Relaxed structures from a DFT study of the Σ11 (441)/(-2-25)[1-10] asymmetric tilt grain boundary in bcc W

They can include metastable forms and reference structures, such as a clean host or a free molecule. Learned potentials proposed many of the starting structures, and made any amorphous part.

One form of the boundary (W97), relaxed in r2SCAN:
97
Lattice="4.4816 0 0 2.2408 12.8725 0.0065 -2.2408 3.6113 27.3751" pbc="T T T"
W 1.12 4.884 0.252
W 3.361 3.327 0.531
W 1.12 1.762 0.787
W 3.361 0.195 1.102
W 3.361 11.491 1.384
W 5.602 9.934 1.697
W 3.361 8.375 1.961
W 1.12 6.828 2.222
W 3.361 5.277 2.48
W 1.12 3.724 2.716
W 3.361 2.157 2.992
W 1.12 0.594 3.236
W 5.602 11.876 3.584
W 3.361 10.282 3.891
W 1.12 8.754 4.195
W 3.361 7.185 4.48
W 1.12 5.652 4.659
W 3.361 4.141 5.028
W 1.12 2.563 5.073
W 3.361 1.052 5.535
W 3.361 12.341 5.549
W 5.602 10.618 6.194
W 3.361 9.05 6.476
W 1.12 7.378 6.66
W 1.12 4.325 6.994
W 1.12 1.42 7.402
W 3.361 6.358 7.827
W 3.361 11.446 7.824
W 3.361 3.515 8.2
W 5.602 13.618 8.625
W 1.12 10.938 9.044
W 1.12 8.296 9.083
W 1.12 5.575 9.296
W 1.12 2.784 9.676
W 3.361 12.908 10.09
W 3.361 10.164 10.334
W 3.361 7.474 10.419
W 3.361 4.745 10.689
W 3.361 2.003 11.061
W 1.12 12.137 11.444
W 1.12 9.388 11.665
W 1.12 6.69 11.832
W 1.12 3.965 12.102
W 3.361 14.096 12.47
W 3.361 11.353 12.812
W 3.361 8.631 13.009
W 3.361 5.926 13.198
W 3.361 3.183 13.501
W 1.12 13.314 13.872
W 1.12 10.572 14.175
W 1.12 7.866 14.364
W 1.12 5.145 14.562
W 1.12 2.401 14.904
W 3.361 12.532 15.271
W 3.361 9.808 15.541
W 3.361 7.11 15.708
W 3.361 4.361 15.929
W 1.12 14.495 16.313
W 1.12 11.753 16.684
W 1.12 6.334 17.039
W 1.12 9.023 16.954
W 1.12 3.589 17.283
W 3.361 13.714 17.698
W 3.361 10.922 18.077
W 3.361 5.56 18.33
W 3.361 8.201 18.29
W -1.12 2.88 18.748
W 1.12 12.982 19.174
W 1.12 5.052 19.549
W 1.12 10.139 19.546
W 3.361 15.078 19.971
W 3.361 12.173 20.379
W 3.361 9.119 20.714
W 1.12 7.448 20.898
W -1.12 5.88 21.179
W 1.12 4.157 21.824
W 1.12 15.446 21.838
W 1.12 12.356 22.345
W 3.361 13.934 22.3
W 3.361 10.845 22.715
W 1.12 9.313 22.893
W 3.361 7.744 23.179
W 1.12 6.216 23.482
W -1.12 4.621 23.79
W 3.361 15.903 24.137
W 1.12 14.341 24.381
W 3.361 12.774 24.657
W 1.12 11.22 24.893
W 3.361 9.67 25.151
W 1.12 8.123 25.412
W -1.12 6.564 25.676
W 1.12 5.007 25.989
W 1.12 16.302 26.272
W 3.361 14.736 26.587
W 1.12 13.171 26.843
W 3.361 11.614 27.121
W 1.12 10.048 27.375

One form of the boundary (W186), relaxed in r2SCAN:
186
Lattice="8.9633 0 0.0059 2.2408 12.8725 0.0026 2.2277 0.559 26.2953" pbc="T T T"
W 5.603 12.091 0.14
W 10.083 12.092 0.145
W 3.359 10.535 0.367
W 7.844 10.533 0.38
W 5.602 8.974 0.68
W 10.083 8.976 0.682
W 3.361 7.414 0.923
W 7.843 7.402 0.947
W 5.611 5.847 1.262
W 10.074 5.847 1.261
W 3.361 4.282 1.51
W 7.843 4.278 1.543
W 1.114 2.729 1.835
W 5.608 2.729 1.837
W 3.361 1.168 2.077
W 7.843 1.171 2.089
W 3.358 12.493 2.336
W 7.846 12.49 2.342
W 5.603 10.926 2.591
W 10.083 10.933 2.599
W 3.358 9.378 2.837
W 7.845 9.369 2.859
W 5.614 7.798 3.148
W 10.071 7.797 3.145
W 3.361 6.247 3.369
W 7.842 6.206 3.486
W 5.629 4.667 3.755
W 10.056 4.667 3.754
W 3.362 3.077 4.005
W 7.843 3.095 4.123
W 1.104 1.554 4.289
W 5.618 1.554 4.291
W 5.602 12.841 4.585
W 10.084 12.912 4.642
W 3.353 11.332 4.723
W 7.851 11.331 4.732
W 3.355 8.233 5.155
W 7.848 8.234 5.212
W 5.602 9.821 5.16
W 10.084 9.826 5.162
W 3.361 5.112 5.679
W 5.627 6.62 5.743
W 10.061 6.628 5.737
W 7.843 4.938 6.097
W 1.112 3.329 6.307
W 5.611 3.329 6.312
W 3.361 1.835 6.508
W 1.126 0.206 6.711
W 5.599 0.214 6.714
W 3.372 10.101 7.052
W 7.835 10.121 7.073
W 3.367 7.2 7.448
W 7.846 2.157 7.502
W 7.842 7.24 7.508
W 5.602 12.153 7.914
W 10.087 12.176 7.866
W 3.361 4.201 7.951
W 5.599 9.373 8.278
W 10.091 9.369 8.262
W 5.599 6.628 8.699
W 10.091 6.629 8.694
W 5.794 3.999 8.925
W 9.893 3.999 8.924
W 1.148 1.335 9.051
W 5.578 1.334 9.054
W 3.362 11.426 9.357
W 7.845 11.437 9.366
W 3.363 8.649 9.726
W 7.846 8.67 9.752
W 3.362 5.887 10.089
W 7.845 5.922 10.082
W 3.363 3.177 10.347
W 7.844 3.164 10.279
W 7.847 0.477 10.428
W 3.361 0.478 10.454
W 10.089 10.638 10.733
W 5.601 10.634 10.751
W 5.596 7.891 11.094
W 10.093 7.893 11.09
W 5.62 5.123 11.417
W 10.069 5.123 11.419
W 5.614 2.396 11.642
W 10.075 2.398 11.644
W 3.363 12.578 11.872
W 7.845 12.579 11.874
W 3.361 9.866 12.146
W 7.846 9.868 12.151
W 3.362 7.102 12.474
W 7.846 7.106 12.475
W 3.364 4.339 12.786
W 7.844 4.342 12.779
W 3.363 1.622 13.042
W 7.845 1.62 13.029
W 5.604 11.813 13.264
W 10.086 11.812 13.252
W 5.605 9.092 13.515
W 10.085 9.095 13.508
W 5.603 6.328 13.819
W 10.087 6.331 13.82
W 5.603 3.566 14.143
W 10.088 3.568 14.148
W 5.604 0.855 14.42
W 10.086 0.856 14.421
W 3.374 11.036 14.65
W 7.835 11.038 14.651
W 3.38 8.311 14.875
W 7.829 8.311 14.876
W 3.356 5.541 15.203
W 7.853 5.543 15.2
W 7.848 2.799 15.543
W 3.36 2.796 15.561
W 10.088 12.956 15.84
W 10.086 10.257 15.947
W 5.602 12.957 15.866
W 5.605 10.27 16.015
W 5.604 7.512 16.212
W 10.087 7.547 16.205
W 5.603 4.764 16.542
W 10.086 4.785 16.567
W 5.604 1.997 16.928
W 10.087 2.008 16.937
W 7.871 12.1 17.24
W 12.301 12.099 17.243
W 3.556 9.435 17.37
W 7.655 9.435 17.369
W 3.358 6.805 17.6
W 7.85 6.806 17.595
W 3.358 4.065 18.031
W 7.85 4.06 18.015
W 10.088 9.233 18.343
W 3.362 1.258 18.427
W 7.847 1.281 18.38
W 5.607 6.194 18.786
W 10.082 6.234 18.846
W 5.603 11.277 18.791
W 5.614 3.313 19.221
W 10.077 3.333 19.242
W 7.85 13.22 19.58
W 12.323 13.227 19.583
W 10.088 11.598 19.786
W 7.838 10.104 19.982
W 12.337 10.105 19.987
W 5.606 8.495 20.197
W 3.388 6.806 20.557
W 7.822 6.813 20.55
W 10.088 8.322 20.614
W 3.365 3.608 21.132
W 7.847 3.613 21.134
W 5.601 5.2 21.081
W 10.094 5.201 21.138
W 5.598 2.103 21.561
W 10.096 2.101 21.571
W 3.365 0.522 21.652
W 7.847 0.592 21.709
W 7.831 11.88 22.003
W 12.345 11.879 22.004
W 5.606 10.339 22.171
W 10.087 10.357 22.289
W 3.393 8.767 22.539
W 7.82 8.767 22.539
W 5.607 7.227 22.808
W 10.088 7.187 22.925
W 3.378 5.637 23.149
W 7.835 5.636 23.146
W 5.604 4.065 23.435
W 10.091 4.055 23.457
W 3.366 2.501 23.695
W 7.846 2.508 23.703
W 5.603 0.944 23.952
W 10.091 0.941 23.957
W 5.606 12.263 24.205
W 10.088 12.266 24.217
W 7.841 10.705 24.457
W 12.335 10.705 24.458
W 5.606 9.155 24.751
W 10.088 9.152 24.784
W 3.375 7.587 25.033
W 7.838 7.587 25.032
W 5.606 6.032 25.347
W 10.088 6.02 25.37
W 3.366 4.458 25.611
W 7.847 4.46 25.614
W 5.605 2.901 25.913
W 10.09 2.899 25.927
W 3.366 1.342 26.149
W 7.846 1.343 26.154

One form of the boundary (W99), relaxed in r2SCAN:
99
Lattice="4.4816 0 0 2.2408 12.8725 0.002 -2.2408 -4.4912 27.9332" pbc="T T T"
W 3.361 6.436 0
W 1.12 4.877 0.249
W 3.361 3.321 0.506
W 1.12 1.759 0.806
W 3.361 0.186 1.088
W 3.361 11.501 1.411
W 5.602 9.935 1.693
W 3.361 8.386 1.971
W 1.12 6.834 2.227
W 3.361 5.274 2.446
W 1.12 3.715 2.719
W 3.361 2.154 2.956
W 1.12 0.573 3.291
W 5.602 11.85 3.602
W 3.361 10.324 3.914
W 5.602 8.751 4.215
W 3.361 7.211 4.43
W 1.12 5.657 4.711
W 3.361 4.117 4.828
W 3.361 1.02 5.271
W 1.12 2.621 5.26
W 1.12 -0.642 5.883
W 5.602 10.623 6.195
W 3.361 9.002 6.356
W 3.361 5.872 6.79
W 1.12 7.589 6.88
W 3.361 2.898 7.137
W 3.361 0.07 7.544
W 1.12 4.915 7.958
W 1.12 2.173 8.344
W 1.12 -0.535 8.731
W 3.361 9.679 8.87
W 3.361 7.018 9.088
W 3.361 4.221 9.41
W 3.361 1.465 9.809
W 3.361 -1.311 10.037
W 1.12 8.874 10.173
W 1.12 6.162 10.424
W 1.12 3.42 10.796
W 1.12 0.68 11.14
W 3.361 10.796 11.376
W 3.361 8.086 11.593
W 3.361 5.369 11.875
W 3.361 2.638 12.205
W 3.361 -0.107 12.502
W 1.12 10.033 12.719
W 1.12 7.315 12.946
W 1.12 4.593 13.255
W 1.12 1.862 13.589
W 1.12 -0.875 13.853
W 3.361 9.26 14.081
W 3.361 6.523 14.344
W 3.361 3.792 14.679
W 3.361 1.071 14.988
W 3.361 -1.648 15.215
W 1.12 8.492 15.432
W 1.12 5.748 15.729
W 1.12 3.017 16.059
W 1.12 0.3 16.341
W 1.12 -2.41 16.558
W 3.361 7.706 16.793
W 3.361 4.966 17.137
W 3.361 2.223 17.51
W 3.361 -0.488 17.761
W 1.12 9.697 17.897
W 1.12 6.921 18.125
W 1.12 4.164 18.524
W 1.12 1.368 18.846
W 1.12 -1.293 19.064
W 3.361 8.921 19.203
W 3.361 6.212 19.59
W 3.361 3.471 19.976
W 1.12 8.316 20.39
W 1.12 5.488 20.797
W 3.361 0.797 21.054
W 1.12 2.513 21.144
W 1.12 -0.616 21.578
W -1.12 -2.237 21.738
W 3.361 9.028 22.051
W 3.361 5.765 22.674
W 1.12 7.366 22.663
W 1.12 4.269 23.106
W 3.361 2.729 23.223
W 1.12 1.174 23.504
W -1.12 -0.365 23.719
W 1.12 -1.938 24.02
W -1.12 -3.464 24.332
W 3.361 7.813 24.643
W 1.12 6.232 24.978
W 3.361 4.671 25.215
W 1.12 3.112 25.488
W 3.361 1.552 25.707
W 1.12 0 25.962
W -1.12 -1.55 26.241
W 1.12 -3.116 26.523
W 1.12 8.199 26.846
W 3.361 6.627 27.128
W 1.12 5.065 27.427
W 3.361 3.509 27.685

One form of the boundary (W95), relaxed in r2SCAN:
95
Lattice="4.4816 0 0 2.2408 12.8725 0.0098 0 0.5367 26.7955" pbc="T T T"
W 2.241 0 0
W 2.241 11.323 0.293
W 4.482 9.768 0.583
W 2.241 8.21 0.838
W 4.482 6.639 1.102
W 2.241 5.068 1.328
W 4.482 3.499 1.634
W 2.241 1.924 1.907
W 4.482 0.375 2.23
W 4.482 11.699 2.536
W 2.241 10.156 2.801
W 4.482 8.601 3.058
W 2.241 7.043 3.265
W 4.482 5.469 3.533
W 2.241 3.915 3.748
W 4.482 2.309 4.11
W 2.241 0.705 4.429
W 2.241 12.064 4.799
W 4.482 10.521 5.12
W 2.241 8.95 5.221
W 4.482 7.434 5.543
W 2.241 5.862 5.604
W 2.241 2.806 6.004
W 4.482 4.364 6.093
W 4.482 1.025 6.712
W 2.241 10.591 7.212
W 2.241 7.556 7.558
W 2.241 4.668 7.936
W 2.241 1.868 8.246
W 4.482 12.104 8.168
W 4.482 9.479 8.381
W 4.482 6.694 8.743
W 4.482 3.945 9.157
W 4.482 1.218 9.503
W 2.241 11.427 9.661
W 2.241 8.708 9.88
W 2.241 5.953 10.239
W 2.241 3.206 10.61
W 2.241 0.449 10.819
W 4.482 10.603 10.988
W 4.482 7.885 11.268
W 4.482 5.166 11.613
W 4.482 2.428 11.937
W 2.241 12.551 12.169
W 2.241 9.824 12.391
W 2.241 7.105 12.694
W 2.241 4.384 13.023
W 2.241 1.648 13.292
W 4.482 11.781 13.503
W 4.482 9.046 13.772
W 4.482 6.324 14.101
W 4.482 3.605 14.404
W 4.482 0.879 14.626
W 2.241 11.001 14.858
W 2.241 8.264 15.182
W 2.241 5.544 15.527
W 2.241 2.827 15.807
W 4.482 12.981 15.976
W 4.482 10.223 16.185
W 4.482 7.477 16.556
W 4.482 4.722 16.915
W 4.482 2.002 17.134
W 2.241 12.211 17.292
W 2.241 9.485 17.638
W 2.241 6.735 18.052
W 2.241 3.951 18.414
W 4.482 11.561 18.549
W 2.241 1.326 18.627
W 4.482 8.761 18.859
W 4.482 5.873 19.237
W 4.482 2.838 19.583
W 2.241 12.405 20.083
W 2.241 9.066 20.702
W 4.482 10.624 20.791
W 4.482 7.567 21.191
W 2.241 5.995 21.252
W 4.482 4.48 21.574
W 2.241 2.909 21.675
W 4.482 1.365 21.996
W 4.482 12.725 22.366
W 2.241 11.121 22.685
W 4.482 9.515 23.047
W 2.241 7.961 23.262
W 4.482 6.387 23.53
W 2.241 4.829 23.738
W 4.482 3.273 23.994
W 2.241 1.731 24.259
W 2.241 13.054 24.565
W 4.482 11.506 24.888
W 2.241 9.931 25.161
W 4.482 8.362 25.468
W 2.241 6.791 25.693
W 4.482 5.219 25.957
W 2.241 3.662 26.212
W 4.482 2.106 26.502
